Relaxed crystal structures

ZrNi3 (Pm-3m), relaxed in PBE:
{"group": "Pm-3m", "cell": {"a": 3.753}, "sites": [["Zr", "1a", 0, 0, 0], ["Ni", "3c", 0, 0.5, 0.5]]}

Ni2ZrSi (P63/mmc), relaxed in PBE:
{"group": "P6_3/mmc", "cell": {"a": 3.982, "c": 8.165}, "sites": [["Zr", "2c", "1/3", "2/3", 0.25], ["Si", "2a", 0, 0, 0], ["Ni", "4f", "1/3", "2/3", 0.5809]]}

ZrNi2S (P63/mmc), relaxed in PBE:
{"group": "P6_3/mmc", "cell": {"a": 3.99, "c": 8.078}, "sites": [["Zr", "2c", "1/3", "2/3", 0.25], ["S", "2a", 0, 0, 0], ["Ni", "4f", "1/3", "2/3", 0.5896]]}

ZrNi2Se (P63/mmc), relaxed in PBE:
{"group": "P6_3/mmc", "cell": {"a": 4.122, "c": 8.121}, "sites": [["Zr", "2c", "1/3", "2/3", 0.25], ["Se", "2a", 0, 0, 0], ["Ni", "4f", "1/3", "2/3", 0.5943]]}
